Relaxed crystal structures

Cd4ZnO5 (R3m), relaxed in r2SCANh:
{"group": "R3m", "cell": {"a": 3.482, "c": 43.518}, "sites": [["Cd", "3a", 0, 0, 0], ["Cd", "3a", 0, 0, 0.1951], ["Cd", "3a", 0, 0, 0.4025], ["Cd", "3a", 0, 0, 0.5976], ["Zn", "3a", 0, 0, 0.7986], ["O", "3a", 0, 0, 0.05], ["O", "3a", 0, 0, 0.2451], ["O", "3a", 0, 0, 0.4529], ["O", "3a", 0, 0, 0.6476], ["O", "3a", 0, 0, 0.843]]}

Cd28Zn7O32(CO3) (R3), no spin, relaxed in r2SCAN:
{"group": "R3", "cell": {"a": 9.265, "c": 44.194}, "sites": [["C", "3a", 0, 0, 0.9064], ["Cd", "3a", 0, 0, 0.0009], ["Cd", "9b", 0.288, 0.8551, 0.0018], ["Cd", "9b", 0.7117, 0.1436, 0.0012], ["Cd", "3a", 0, 0, 0.1954], ["Cd", "9b", 0.2819, 0.8536, 0.1947], ["Cd", "9b", 0.7166, 0.1391, 0.1866], ["Cd", "3a", 0, 0, 0.4024], ["Cd", "9b", 0.2866, 0.8579, 0.4026], ["Cd", "9b", 0.712, 0.1419, 0.4027], ["Cd", "3a", 0, 0, 0.5977], ["Cd", "9b", 0.2954, 0.916, 0.6027], ["Cd", "9b", 0.6882, 0.1307, 0.5991], ["Zn", "3a", 0, 0, 0.7955], ["Zn", "9b", 0.2922, 0.859, 0.7972], ["Zn", "9b", 0.7158, 0.147, 0.7971], ["O", "3a", 0, 0, 0.0502], ["O", "9b", 0.2844, 0.8568, 0.0508], ["O", "9b", 0.7132, 0.1429, 0.0503], ["O", "3a", 0, 0, 0.2449], ["O", "9b", 0.2495, 0.831, 0.2441], ["O", "9b", 0.6718, 0.1965, 0.2403], ["O", "3a", 0, 0, 0.4525], ["O", "9b", 0.2866, 0.8589, 0.4529], ["O", "9b", 0.7112, 0.1393, 0.4531], ["O", "3a", 0, 0, 0.6468], ["O", "9b", 0.2865, 0.8584, 0.6487], ["O", "9b", 0.7122, 0.1403, 0.6478], ["O", "3a", 0, 0, 0.8403], ["O", "9b", 0.2937, 0.8591, 0.8419], ["O", "9b", 0.7182, 0.1508, 0.8417]]}
